Relaxed structures from a DFT study of these cases:
- the reaction O-H* + MoF6 → O-MoF5* + HF at a full inhibitor layer of bis(dimethylamino)dimethylsilane (bound by SiMe2(NMe2)2 + H* → SiC4H12N* + C2H7N; 1.8 per nm²), less one molecule per cell, on amorphous Al2O3 with 7.2 OH per nm²
- MoF6 adsorbed on a full inhibitor layer of bis(dimethylamino)dimethylsilane (bound by SiMe2(NMe2)2 + H* → SiC4H12N* + C2H7N; 1.8 per nm²), less one molecule per cell, on amorphous Al2O3 with 7.2 OH per nm²
- the reaction O-[C4H12NSi]* + MoF6 → O-MoF5* + [C4H12NSi]F at a full inhibitor layer of bis(dimethylamino)dimethylsilane (bound by SiMe2(NMe2)2 + H* → SiC4H12N* + C2H7N; 1.8 per nm²), less one molecule per cell, on amorphous Al2O3 with 7.2 OH per nm²
- the reaction O-H* + MoF6 → O-MoF5* + HF at a full inhibitor layer of bis(dimethylamino)dimethylsilane (bound by SiMe2(NMe2)2 + H* → SiC4H12N* + C2H7N; 1.8 per nm²) on amorphous Al2O3 with 7.2 OH per nm²
- the reaction O-[C4H12NSi]* + MoF6 → O-MoF5* + [C4H12NSi]F at a full inhibitor layer of bis(dimethylamino)dimethylsilane (bound by SiMe2(NMe2)2 + H* → SiC4H12N* + C2H7N; 1.8 per nm²) on amorphous Al2O3 with 7.2 OH per nm²
- the reaction MoF6 → MoF5* + F* at a full inhibitor layer of bis(dimethylamino)dimethylsilane (bound by SiMe2(NMe2)2 + H* → SiC4H12N* + C2H7N; 1.8 per nm²) on amorphous Al2O3 with 7.2 OH per nm²

They can include metastable forms and reference structures, such as a clean host or a free molecule. Learned potentials proposed many of the starting structures, and made any amorphous part.

A slab (Al36C8F6H36MoN2O61Si2), relaxed in r2SCAN+rVV10 with the first 52 atoms held:
152
Lattice="10.3634 0 0 -0.0736 10.699 0 0 0 30" pbc="T T F"
H 0.559 4.656 6
H 9.607 0.713 6.199
H 5.632 10.403 6.731
O 0.467 5.129 6.829
O 9.748 10.666 6.761
H 9.216 6.821 7.071
O 5.081 10.394 7.52
H 5.85 3.325 7.611
H 1.074 0.032 7.696
O 8.667 6.339 7.703
O 9.895 2.857 7.856
O 7.309 9.059 7.923
O 7.394 1.112 8.008
O 5.21 2.731 8.013
O 2.407 3.369 8.13
Al 9.449 4.684 8.081
Al 1.776 5.05 8.104
O 2.843 6.349 8.106
Al 8.641 10.293 8.097
O 1.708 0.529 8.281
Al 1.059 2.227 8.485
Al 5.694 1.061 8.626
O 7.882 4.029 8.639
O 9.609 8.793 8.656
Al 8.473 2.212 8.85
Al 5.698 9.097 8.78
Al 8.071 7.672 8.858
O 3.776 9.044 9.201
Al 3.864 3.176 9.336
O 0.419 4.942 9.326
O 9.387 0.712 9.424
Al 3.141 7.388 9.432
O 4.031 1.361 9.509
O 6.329 7.542 9.528
Al 2.936 10.63 9.5
O 5.972 10.427 9.972
Al 6.879 4.149 10.114
O 0.801 2.328 10.245
O 5.134 4.168 10.174
Al 10.305 8.272 10.16
O 1.593 7.613 10.329
O 9.011 7.104 10.36
O 7.605 2.534 10.503
O 2.728 4.054 10.619
Al 0.226 0.58 10.739
O 4.096 6.629 10.674
Al 0.954 4.024 10.781
O 1.936 10.629 10.955
O 7.274 5.504 11.122
Al 5.875 6.843 11.183
O 9.971 9.604 11.252
Al 4.009 4.947 11.604
Al 5.887 10.123 11.645
Al 8.889 5.931 11.704
O 10.058 4.551 11.952
Al 8.023 1.798 12.089
Al 1.99 7.289 12.084
O 9.746 1.304 12.212
O 6.368 8.45 12.196
O 2.456 5.65 12.541
O 4.385 10.542 12.504
O 6.908 0.527 12.578
O 5.237 5.966 12.612
O 0.282 7.451 12.691
Al 2.543 10.388 12.696
O 4.485 3.594 12.794
Al 10.081 9.152 12.904
O 2.752 8.532 13.076
O 2.28 1.451 13.246
O 7.613 3.079 13.21
O 8.622 5.93 13.51
O 0.891 10.216 13.552
Al 0.403 1.208 13.738
Al 3.49 2.539 13.773
Al 6 3.343 13.787
Al 9.692 4.361 13.816
Al 7.07 8.527 13.872
O 8.819 8.63 13.981
Al 5.299 0.218 14.067
Al 2.248 5.405 14.272
Al 5.139 6.161 14.315
O 0.16 2.874 14.364
O 5.049 1.913 14.483
O 0.548 5.499 14.541
Al 9.993 7.061 14.474
H 1.631 3.344 14.845
O 2.57 3.718 14.769
O 3.494 6.54 14.831
O 6.5 7.158 14.793
O 6.577 9.997 14.814
O 9.354 0.826 14.902
O 6.035 4.728 14.904
O 3.787 10.055 14.901
Al 2.838 8.342 14.966
Al 7.638 5.649 15.094
O 1.04 7.96 15.288
O 8.626 4.165 15.362
Al 9.138 2.499 15.644
Al 7.981 10.682 15.694
O 8.871 6.74 15.934
H 3.735 10.21 15.861
F 1.626 1.037 16.022
H 1.041 7.66 16.268
H 8.575 7.565 16.352
O 7.7 1.595 16.496
O 3.25 8.447 16.689
O 8.317 9.442 16.886
H 4.676 1.41 16.976
O 10.287 2.57 17.095
H 3.82 5.253 17.081
H 1.557 5.032 17.245
H 6.07 4.077 17.281
H 9.028 9.666 17.499
H 5.357 10.583 17.485
F 2.635 2.834 17.579
H 10.25 5.463 17.608
H 7.291 8.558 17.6
C 5.281 0.937 17.752
Mo 1.241 1.638 17.793
C 0.924 5.602 17.923
C 4.023 5.924 17.915
H 5.071 6.232 17.864
N 1.269 7.023 17.877
Si 6.867 1.871 17.951
H 7.676 4.213 18
Si 2.999 7.479 17.96
F 6.716 7.902 18.018
C 6.709 3.709 18.084
F 2.431 0.265 18.226
F 10.342 0.284 18.188
H 9.693 7.61 18.453
H 4.701 0.945 18.675
C 0.37 7.784 18.746
H 0.588 8.85 18.675
H 3.895 5.345 18.834
H 1.047 5.174 18.93
H 6.259 4.005 19.033
N 7.666 1.28 19.347
H 6.73 10.056 19.273
F 1.15 2.238 19.53
C 3.391 8.335 19.564
H 4.458 8.574 19.568
H 8.74 3.05 19.736
H 2.836 9.259 19.716
H 0.465 7.489 19.801
H 8.397 10.101 19.87
C 7.436 10.635 19.864
C 8.523 2.084 20.191
H 9.476 1.575 20.371
H 3.201 7.671 20.412
H 7.073 10.661 20.9
H 8.058 2.261 21.171

A slab (Al36C8F5H35MoN2O61Si2), relaxed in r2SCAN+rVV10 with the first 52 atoms held:
150
Lattice="10.3634 0 0 -0.0736 10.699 0 0 0 30" pbc="T T F"
H 0.559 4.656 6
H 9.607 0.713 6.199
H 5.632 10.403 6.731
O 0.467 5.129 6.829
O 9.748 10.666 6.761
H 9.216 6.821 7.071
O 5.081 10.394 7.52
H 5.85 3.325 7.611
H 1.074 0.032 7.696
O 8.667 6.339 7.703
O 9.895 2.857 7.856
O 7.309 9.059 7.923
O 7.394 1.112 8.008
O 5.21 2.731 8.013
O 2.407 3.369 8.13
Al 9.449 4.684 8.081
Al 1.776 5.05 8.104
O 2.843 6.349 8.106
Al 8.641 10.293 8.097
O 1.708 0.529 8.281
Al 1.059 2.227 8.485
Al 5.694 1.061 8.626
O 7.882 4.029 8.639
O 9.609 8.793 8.656
Al 8.473 2.212 8.85
Al 5.698 9.097 8.78
Al 8.071 7.672 8.858
O 3.776 9.044 9.201
Al 3.864 3.176 9.336
O 0.419 4.942 9.326
O 9.387 0.712 9.424
Al 3.141 7.388 9.432
O 4.031 1.361 9.509
O 6.329 7.542 9.528
Al 2.936 10.63 9.5
O 5.972 10.427 9.972
Al 6.879 4.149 10.114
O 0.801 2.328 10.245
O 5.134 4.168 10.174
Al 10.305 8.272 10.16
O 1.593 7.613 10.329
O 9.011 7.104 10.36
O 7.605 2.534 10.503
O 2.728 4.054 10.619
Al 0.226 0.58 10.739
O 4.096 6.629 10.674
Al 0.954 4.024 10.781
O 1.936 10.629 10.955
O 7.274 5.504 11.122
Al 5.875 6.843 11.183
O 9.971 9.604 11.252
Al 4.009 4.947 11.604
Al 5.893 10.124 11.645
Al 8.887 5.937 11.701
O 10.047 4.544 11.951
Al 8.029 1.804 12.087
Al 1.984 7.275 12.087
O 9.76 1.32 12.22
O 6.369 8.446 12.195
O 2.452 5.644 12.544
O 4.392 10.529 12.505
O 6.915 0.538 12.567
O 5.238 5.962 12.613
O 0.267 7.436 12.685
Al 2.551 10.379 12.698
O 4.493 3.575 12.779
Al 10.074 9.135 12.897
O 2.743 8.523 13.075
O 7.636 3.089 13.215
O 2.288 1.428 13.27
O 8.602 5.925 13.509
O 0.883 10.195 13.554
Al 0.425 1.184 13.728
Al 3.465 2.574 13.811
Al 5.998 3.332 13.774
Al 9.662 4.369 13.8
Al 7.055 8.519 13.877
O 8.807 8.626 13.97
Al 5.293 0.222 14.069
Al 2.241 5.355 14.283
Al 5.121 6.142 14.314
O 0.25 2.896 14.368
O 5.05 1.915 14.489
O 0.526 5.497 14.53
Al 9.981 7.057 14.48
H 1.266 3.259 14.662
O 2.531 3.707 14.755
O 3.48 6.532 14.836
O 6.475 7.153 14.802
O 6.582 10.004 14.799
O 9.36 0.882 14.89
O 6.042 4.716 14.902
O 3.782 10.042 14.896
Al 2.835 8.324 14.961
Al 7.63 5.649 15.088
O 1.03 7.959 15.287
O 8.636 4.147 15.36
Al 9.107 2.49 15.711
Al 8.02 10.638 15.68
O 8.84 6.752 15.938
H 3.714 10.215 15.85
F 1.63 0.99 16.095
H 8.552 7.613 16.322
H 1.03 7.67 16.259
O 7.712 1.544 16.526
O 3.239 8.447 16.694
O 8.379 9.361 16.792
H 4.659 1.368 16.967
O 10.29 2.578 17.109
H 3.879 5.281 17.099
H 1.605 5.023 17.23
H 6.068 3.99 17.319
H 5.353 10.523 17.391
H 10.285 5.435 17.547
H 9.046 9.559 17.456
F 2.642 2.82 17.636
C 5.265 0.856 17.718
Mo 1.234 1.644 17.834
C 0.947 5.575 17.9
C 4.062 5.956 17.935
H 5.108 6.277 17.882
N 1.28 6.998 17.897
Si 6.85 1.776 17.968
Si 2.991 7.486 17.967
C 6.691 3.614 18.133
H 7.659 4.121 18.076
F 10.334 0.302 18.231
F 2.411 0.287 18.35
H 9.689 7.568 18.424
H 4.686 0.811 18.64
H 0.567 8.806 18.711
C 0.356 7.738 18.755
H 1.038 5.127 18.902
H 3.948 5.376 18.854
H 6.218 3.896 19.075
H 6.837 9.884 19.071
N 7.627 1.144 19.355
F 1.092 2.28 19.558
C 3.36 8.35 19.576
H 4.4 8.691 19.574
H 0.422 7.421 19.807
H 2.733 9.22 19.761
C 7.431 10.462 19.777
H 8.614 2.926 19.882
H 8.42 9.989 19.85
C 8.448 1.918 20.26
H 9.428 1.446 20.397
H 3.246 7.656 20.413
H 6.959 10.396 20.767
H 7.98 1.995 21.251

A slab (Al36C8H36N2O61Si2), relaxed in r2SCAN+rVV10 with the first 52 atoms held:
145
Lattice="10.3634 0 0 -0.0736 10.699 0 0 0 27.5" pbc="T T F"
H 0.559 4.656 6
H 9.607 0.713 6.199
H 5.632 10.403 6.731
O 0.467 5.129 6.829
O 9.748 10.666 6.761
H 9.216 6.821 7.071
O 5.081 10.394 7.52
H 5.85 3.325 7.611
H 1.074 0.032 7.696
O 8.667 6.339 7.703
O 9.895 2.857 7.856
O 7.309 9.059 7.923
O 7.394 1.112 8.008
O 5.21 2.731 8.013
O 2.407 3.369 8.13
Al 9.449 4.684 8.081
Al 1.776 5.05 8.104
O 2.843 6.349 8.106
Al 8.641 10.293 8.097
O 1.708 0.529 8.281
Al 1.059 2.227 8.485
Al 5.694 1.061 8.626
O 7.882 4.029 8.639
O 9.609 8.793 8.656
Al 8.473 2.212 8.85
Al 5.698 9.097 8.78
Al 8.071 7.672 8.858
O 3.776 9.044 9.201
Al 3.864 3.176 9.336
O 0.419 4.942 9.326
O 9.387 0.712 9.424
Al 3.141 7.388 9.432
O 4.031 1.361 9.509
O 6.329 7.542 9.528
Al 2.936 10.63 9.5
O 5.972 10.427 9.972
Al 6.879 4.149 10.114
O 0.801 2.328 10.245
O 5.134 4.168 10.174
Al 10.305 8.272 10.16
O 1.593 7.613 10.329
O 9.011 7.104 10.36
O 7.605 2.534 10.503
O 2.728 4.054 10.619
Al 0.226 0.58 10.739
O 4.096 6.629 10.674
Al 0.954 4.024 10.781
O 1.936 10.629 10.955
O 7.274 5.504 11.122
Al 5.875 6.843 11.183
O 9.971 9.604 11.252
Al 4.009 4.947 11.604
Al 5.883 10.119 11.64
Al 8.892 5.932 11.7
O 10.048 4.538 11.947
Al 8.013 1.814 12.086
Al 1.99 7.268 12.086
O 9.742 1.322 12.212
O 6.371 8.453 12.202
O 4.385 10.537 12.493
O 6.88 0.555 12.577
O 2.476 5.648 12.569
O 5.235 5.97 12.62
O 0.267 7.417 12.661
Al 2.552 10.389 12.694
O 4.507 3.565 12.763
Al 10.089 9.119 12.895
O 2.723 8.533 13.075
O 7.632 3.123 13.176
O 2.307 1.418 13.335
O 8.606 5.913 13.508
O 0.874 10.212 13.548
Al 0.394 1.194 13.714
Al 3.49 2.588 13.831
Al 6.008 3.343 13.77
Al 9.656 4.341 13.801
Al 7.068 8.519 13.886
Al 5.354 0.24 14.032
O 8.818 8.599 13.954
O 0.302 2.903 14.337
Al 2.262 5.358 14.313
Al 5.127 6.156 14.323
O 5.076 1.917 14.494
O 0.535 5.483 14.52
Al 9.968 7.028 14.451
H 1.242 3.248 14.645
O 2.625 3.739 14.805
O 6.49 7.153 14.811
O 6.631 10.015 14.8
O 9.388 0.92 14.922
O 6.04 4.722 14.904
O 3.492 6.572 14.875
O 3.899 9.978 14.892
Al 2.822 8.334 14.957
Al 7.64 5.622 15.089
O 0.997 7.977 15.233
O 8.643 4.115 15.342
Al 8.042 10.675 15.693
Al 9.178 2.499 15.879
O 8.856 6.726 15.936
H 3.913 10.073 15.86
H 0.876 7.862 16.222
H 8.568 7.583 16.318
O 7.678 1.54 16.542
O 3.092 8.564 16.715
O 8.433 9.387 16.791
H 4.66 1.264 17.069
H 0.664 5.447 17.247
H 2.361 5.975 17.157
O 10.181 2.516 17.279
H 0.575 3.099 17.333
H 5.907 3.939 17.318
H 9.118 9.539 17.444
H 5.395 10.459 17.551
H 0.823 10.522 17.704
C 5.288 0.802 17.836
C 1.454 6.003 17.765
Si 6.863 1.786 17.997
H 7.52 4.17 18.002
N 1.03 7.39 17.975
C 6.582 3.618 18.115
Si 2.331 8.572 18.133
H 2.37 0.301 18.511
H 9.424 6.861 18.481
C 1.53 10.221 18.484
H 1.668 5.497 18.718
H 4.733 0.795 18.776
C 10.264 7.426 18.895
H 6.145 3.889 19.077
H 9.936 8.451 19.068
H 6.949 9.959 19.248
H 3.996 7.146 19.272
N 7.71 1.246 19.379
H 1.012 10.257 19.446
C 3.508 8.097 19.498
H 4.293 8.848 19.617
H 8.664 3.083 19.742
H 8.63 10.125 19.762
C 7.629 10.573 19.837
H 9.71 1.682 19.91
H 0.152 6.988 19.873
C 8.692 2.05 20.083
H 2.998 7.996 20.459
H 7.329 10.511 20.892
H 8.492 2.033 21.162

A slab (Al36C8F6H36MoN2O61Si2), relaxed in r2SCAN+rVV10 with the first 52 atoms held:
152
Lattice="10.3634 0 0 -0.0736 10.699 0 0 0 30" pbc="T T F"
H 0.559 4.656 6
H 9.607 0.713 6.199
H 5.632 10.403 6.731
O 0.467 5.129 6.829
O 9.748 10.666 6.761
H 9.216 6.821 7.071
O 5.081 10.394 7.52
H 5.85 3.325 7.611
H 1.074 0.032 7.696
O 8.667 6.339 7.703
O 9.895 2.857 7.856
O 7.309 9.059 7.923
O 7.394 1.112 8.008
O 5.21 2.731 8.013
O 2.407 3.369 8.13
Al 9.449 4.684 8.081
Al 1.776 5.05 8.104
O 2.843 6.349 8.106
Al 8.641 10.293 8.097
O 1.708 0.529 8.281
Al 1.059 2.227 8.485
Al 5.694 1.061 8.626
O 7.882 4.029 8.639
O 9.609 8.793 8.656
Al 8.473 2.212 8.85
Al 5.698 9.097 8.78
Al 8.071 7.672 8.858
O 3.776 9.044 9.201
Al 3.864 3.176 9.336
O 0.419 4.942 9.326
O 9.387 0.712 9.424
Al 3.141 7.388 9.432
O 4.031 1.361 9.509
O 6.329 7.542 9.528
Al 2.936 10.63 9.5
O 5.972 10.427 9.972
Al 6.879 4.149 10.114
O 0.801 2.328 10.245
O 5.134 4.168 10.174
Al 10.305 8.272 10.16
O 1.593 7.613 10.329
O 9.011 7.104 10.36
O 7.605 2.534 10.503
O 2.728 4.054 10.619
Al 0.226 0.58 10.739
O 4.096 6.629 10.674
Al 0.954 4.024 10.781
O 1.936 10.629 10.955
O 7.274 5.504 11.122
Al 5.875 6.843 11.183
O 9.971 9.604 11.252
Al 4.009 4.947 11.604
Al 5.892 10.108 11.639
Al 8.893 5.936 11.709
O 10.061 4.555 11.953
Al 8.009 1.815 12.092
Al 1.983 7.253 12.071
O 9.735 1.319 12.211
O 6.38 8.449 12.207
O 4.389 10.512 12.501
O 6.881 0.545 12.579
O 2.489 5.65 12.581
O 5.232 5.978 12.624
O 0.27 7.413 12.653
Al 2.55 10.406 12.683
O 4.521 3.565 12.754
Al 10.101 9.116 12.892
O 2.729 8.535 13.031
O 7.624 3.119 13.18
O 2.318 1.42 13.327
O 8.62 5.915 13.524
O 0.872 10.228 13.542
Al 0.378 1.207 13.718
Al 3.495 2.593 13.819
Al 6.009 3.339 13.776
Al 9.693 4.368 13.824
Al 7.078 8.524 13.898
O 8.827 8.598 13.948
Al 5.357 0.233 14.021
O 0.332 2.927 14.282
Al 2.281 5.357 14.329
Al 5.142 6.157 14.327
O 5.069 1.9 14.472
O 0.565 5.533 14.546
Al 9.961 7.046 14.471
H 1.24 3.243 14.654
O 2.672 3.755 14.8
O 6.497 7.157 14.817
O 6.611 10.015 14.811
O 9.37 0.949 14.938
O 6.054 4.725 14.908
O 3.498 6.616 14.878
Al 2.828 8.335 14.863
O 3.829 9.947 14.927
Al 7.655 5.624 15.113
O 0.999 8.081 15.175
O 8.671 4.122 15.357
Al 8.079 0.015 15.724
H 3.732 10.33 15.823
Al 9.163 2.508 15.925
O 8.86 6.746 15.946
H 0.717 8.667 15.902
H 8.559 7.592 16.346
O 7.626 1.586 16.546
O 2.94 8.454 16.795
O 8.458 9.402 16.759
H 4.565 2.163 16.868
H 5.295 3.747 17.027
O -0.018 2.611 17.166
H 9.228 9.531 17.321
F 0.818 9.766 17.254
F 3.378 0.177 17.405
H 2.486 4.199 17.379
H 0.388 1.825 17.535
C 5.165 2.787 17.526
H 3.296 5.776 17.522
H 1.546 5.628 17.818
C 2.522 5.137 17.946
Si 6.76 1.96 17.971
H 7.044 4.777 17.988
H 8.807 4.656 18.231
Mo 2.461 9.354 18.217
H 5.868 10.354 18.155
H 4.585 2.954 18.438
C 7.825 4.435 18.671
C 6.481 0.336 18.819
N 7.67 3.019 18.959
F 1.558 7.995 19.087
H 7.329 10.526 19.102
F 4.982 6.325 19.176
N 2.791 4.882 19.344
F 3.918 9.093 19.302
F 1.748 10.655 19.367
H 1.787 3.037 19.484
H 9.656 2.683 19.595
H 7.721 5.026 19.589
H 5.865 0.465 19.712
C 8.627 2.561 19.95
H 0.807 4.449 19.891
C 1.814 4.021 19.97
H 8.467 1.511 20.189
Si 4.084 5.554 20.262
H 5.72 3.684 20.356
H 8.51 3.138 20.877
H 2.041 3.874 21.028
C 5.122 4.247 21.077
H 2.861 7.527 21.113
C 3.513 6.767 21.542
H 4.499 3.537 21.626
H 5.805 4.706 21.798
H 4.369 7.263 22.007
H 2.959 6.257 22.334

A slab (Al36C8F6H36MoN2O61Si2), relaxed in r2SCAN+rVV10 with the first 52 atoms held:
152
Lattice="10.3634 0 0 -0.0736 10.699 0 0 0 30" pbc="T T F"
H 0.559 4.656 6
H 9.607 0.713 6.199
H 5.632 10.403 6.731
O 0.467 5.129 6.829
O 9.748 10.666 6.761
H 9.216 6.821 7.071
O 5.081 10.394 7.52
H 5.85 3.325 7.611
H 1.074 0.032 7.696
O 8.667 6.339 7.703
O 9.895 2.857 7.856
O 7.309 9.059 7.923
O 7.394 1.112 8.008
O 5.21 2.731 8.013
O 2.407 3.369 8.13
Al 9.449 4.684 8.081
Al 1.776 5.05 8.104
O 2.843 6.349 8.106
Al 8.641 10.293 8.097
O 1.708 0.529 8.281
Al 1.059 2.227 8.485
Al 5.694 1.061 8.626
O 7.882 4.029 8.639
O 9.609 8.793 8.656
Al 8.473 2.212 8.85
Al 5.698 9.097 8.78
Al 8.071 7.672 8.858
O 3.776 9.044 9.201
Al 3.864 3.176 9.336
O 0.419 4.942 9.326
O 9.387 0.712 9.424
Al 3.141 7.388 9.432
O 4.031 1.361 9.509
O 6.329 7.542 9.528
Al 2.936 10.63 9.5
O 5.972 10.427 9.972
Al 6.879 4.149 10.114
O 0.801 2.328 10.245
O 5.134 4.168 10.174
Al 10.305 8.272 10.16
O 1.593 7.613 10.329
O 9.011 7.104 10.36
O 7.605 2.534 10.503
O 2.728 4.054 10.619
Al 0.226 0.58 10.739
O 4.096 6.629 10.674
Al 0.954 4.024 10.781
O 1.936 10.629 10.955
O 7.274 5.504 11.122
Al 5.875 6.843 11.183
O 9.971 9.604 11.252
Al 4.009 4.947 11.604
Al 5.892 10.11 11.64
Al 8.894 5.937 11.709
O 10.06 4.552 11.955
Al 8.009 1.815 12.091
Al 1.981 7.252 12.071
O 9.737 1.321 12.211
O 6.376 8.448 12.207
O 4.387 10.512 12.5
O 6.883 0.545 12.578
O 2.486 5.649 12.579
O 5.231 5.977 12.623
O 0.265 7.408 12.649
Al 2.548 10.403 12.684
O 4.519 3.566 12.756
Al 10.099 9.113 12.892
O 2.727 8.532 13.032
O 7.626 3.118 13.183
O 2.312 1.42 13.328
O 8.616 5.912 13.523
O 0.871 10.225 13.541
Al 0.377 1.204 13.718
Al 3.492 2.592 13.819
Al 6.008 3.336 13.776
Al 9.684 4.364 13.822
Al 7.074 8.523 13.897
O 8.823 8.595 13.946
Al 5.344 0.227 14.027
O 0.32 2.921 14.3
Al 2.276 5.356 14.324
Al 5.139 6.156 14.326
O 5.066 1.898 14.471
O 0.56 5.528 14.545
Al 9.958 7.043 14.471
H 1.233 3.241 14.659
O 2.664 3.752 14.8
O 6.493 7.155 14.817
O 6.604 10.013 14.81
O 9.366 0.943 14.937
O 6.05 4.723 14.909
O 3.494 6.61 14.878
Al 2.822 8.333 14.868
O 3.821 9.95 14.924
Al 7.651 5.623 15.112
O 0.992 8.075 15.168
O 8.667 4.122 15.362
Al 8.073 0.013 15.722
H 3.717 10.333 15.821
Al 9.169 2.507 15.916
O 8.856 6.744 15.947
H 0.715 8.674 15.89
H 8.555 7.592 16.344
O 7.62 1.588 16.54
H 4.556 2.173 16.841
O 2.928 8.457 16.788
O 8.45 9.402 16.76
H 5.277 3.757 17.046
O 10.331 2.594 17.182
F 0.797 9.789 17.192
H 2.379 4.193 17.345
H 9.249 9.525 17.283
F 3.384 0.192 17.373
H 0.372 1.795 17.525
C 5.149 2.783 17.518
H 3.204 5.769 17.49
H 1.455 5.626 17.8
C 2.43 5.13 17.913
Si 6.744 1.95 17.958
H 7.044 4.766 17.984
H 5.834 10.351 18.142
H 8.803 4.623 18.233
Mo 2.432 9.377 18.194
H 4.562 2.918 18.43
C 7.818 4.417 18.672
C 6.463 0.324 18.801
N 7.638 3.006 18.969
F 4.896 6.313 19.136
F 1.501 8.025 19.07
H 7.313 10.507 19.064
F 1.777 0.004 19.313
N 2.704 4.862 19.307
F 3.866 9.119 19.325
H 1.749 2.995 19.445
H 9.615 2.624 19.612
H 7.722 5.016 19.587
H 5.862 0.452 19.704
H 0.732 4.384 19.832
C 1.747 3.98 19.93
C 8.583 2.537 19.967
H 8.393 1.495 20.219
Si 4.011 5.542 20.226
H 5.674 3.699 20.305
H 8.48 3.13 20.885
H 1.967 3.846 20.991
C 5.044 4.225 21.026
H 2.761 7.498 21.064
H 4.419 3.485 21.532
C 3.41 6.742 21.502
H 5.694 4.674 21.782
H 4.259 7.241 21.975
H 2.853 6.222 22.285

A slab (Al36C4F5H24MoNO61Si), relaxed in r2SCAN+rVV10 with the first 52 atoms held:
133
Lattice="10.3634 0 0 -0.0736 10.699 0 0 0 30" pbc="T T F"
H 0.559 4.656 6
H 9.607 0.713 6.199
H 5.632 10.403 6.731
O 0.467 5.129 6.829
O 9.748 10.666 6.761
H 9.216 6.821 7.071
O 5.081 10.394 7.52
H 5.85 3.325 7.611
H 1.074 0.032 7.696
O 8.667 6.339 7.703
O 9.895 2.857 7.856
O 7.309 9.059 7.923
O 7.394 1.112 8.008
O 5.21 2.731 8.013
O 2.407 3.369 8.13
Al 9.449 4.684 8.081
Al 1.776 5.05 8.104
O 2.843 6.349 8.106
Al 8.641 10.293 8.097
O 1.708 0.529 8.281
Al 1.059 2.227 8.485
Al 5.694 1.061 8.626
O 7.882 4.029 8.639
O 9.609 8.793 8.656
Al 8.473 2.212 8.85
Al 5.698 9.097 8.78
Al 8.071 7.672 8.858
O 3.776 9.044 9.201
Al 3.864 3.176 9.336
O 0.419 4.942 9.326
O 9.387 0.712 9.424
Al 3.141 7.388 9.432
O 4.031 1.361 9.509
O 6.329 7.542 9.528
Al 2.936 10.63 9.5
O 5.972 10.427 9.972
Al 6.879 4.149 10.114
O 0.801 2.328 10.245
O 5.134 4.168 10.174
Al 10.305 8.272 10.16
O 1.593 7.613 10.329
O 9.011 7.104 10.36
O 7.605 2.534 10.503
O 2.728 4.054 10.619
Al 0.226 0.58 10.739
O 4.096 6.629 10.674
Al 0.954 4.024 10.781
O 1.936 10.629 10.955
O 7.274 5.504 11.122
Al 5.875 6.843 11.183
O 9.971 9.604 11.252
Al 4.009 4.947 11.604
Al 5.89 10.111 11.641
Al 8.89 5.934 11.706
O 10.061 4.559 11.95
Al 8.01 1.815 12.092
Al 1.987 7.254 12.072
O 9.736 1.318 12.21
O 6.38 8.451 12.21
O 4.391 10.513 12.512
O 6.882 0.546 12.582
O 2.489 5.65 12.579
O 5.235 5.976 12.62
O 0.278 7.425 12.662
Al 2.55 10.409 12.683
O 4.522 3.564 12.757
Al 10.1 9.125 12.893
O 2.734 8.537 13.033
O 7.624 3.12 13.177
O 2.324 1.42 13.332
O 8.623 5.921 13.519
O 0.875 10.234 13.54
Al 0.381 1.214 13.718
Al 3.499 2.595 13.83
Al 6.012 3.339 13.774
Al 9.699 4.374 13.82
Al 7.081 8.529 13.899
O 8.829 8.606 13.95
Al 5.361 0.236 14.03
O 0.339 2.934 14.268
Al 2.284 5.354 14.329
Al 5.148 6.155 14.322
O 5.075 1.902 14.481
O 0.568 5.538 14.541
Al 9.97 7.053 14.466
H 1.244 3.246 14.653
O 2.676 3.756 14.806
O 6.499 7.159 14.817
O 6.618 10.02 14.82
O 9.374 0.957 14.94
O 6.061 4.726 14.906
O 3.506 6.608 14.868
Al 2.839 8.326 14.858
O 3.836 9.936 14.945
Al 7.662 5.627 15.109
O 1.012 8.088 15.187
O 8.676 4.127 15.351
Al 8.089 0.022 15.732
Al 9.172 2.52 15.93
O 8.868 6.755 15.939
H 3.749 10.296 15.85
H 0.744 8.578 15.985
H 8.57 7.601 16.34
O 7.641 1.592 16.559
H 5.203 3.591 16.84
O 2.987 8.366 16.787
O 8.473 9.411 16.767
H 4.505 2.005 17.104
O 0.02 2.638 17.131
H 9.208 9.535 17.375
F 3.384 0.048 17.48
C 5.155 2.76 17.542
F 0.864 9.539 17.507
H 0.424 1.895 17.576
H 6.765 4.871 17.848
Si 6.808 2.053 17.976
H 8.514 5.089 18.123
Mo 2.592 9.164 18.291
H 6.028 10.447 18.419
H 4.673 3.112 18.458
C 7.587 4.675 18.541
N 7.717 3.253 18.792
C 6.653 0.505 18.984
F 1.825 7.756 19.182
F 4.168 8.884 19.187
H 7.612 0.061 19.254
H 9.715 3.368 19.444
H 7.366 5.218 19.469
F 1.99 10.396 19.559
C 8.752 2.964 19.769
H 6.092 0.696 19.901
H 8.867 1.889 19.904
H 8.495 3.402 20.741

A molecule (C4FH12NSi), relaxed in r2SCAN+rVV10:
19
C4FH12NSi
Si 0.668 0.496 0.264
C 0.096 1.221 1.873
H -0.392 0.478 2.506
H 0.955 1.617 2.42
H -0.597 2.051 1.724
C 2.08 -0.693 0.456
H 1.769 -1.617 0.946
H 2.862 -0.235 1.065
H 2.531 -0.95 -0.503
C -1.98 0.291 -0.533
N -0.634 -0.249 -0.552
C -0.433 -1.17 -1.655
H -2.121 0.951 0.322
H -2.715 -0.518 -0.456
H -2.209 0.861 -1.445
H 0.572 -1.589 -1.632
H -0.576 -0.682 -2.63
H -1.144 -2.002 -1.593
F 1.268 1.738 -0.576
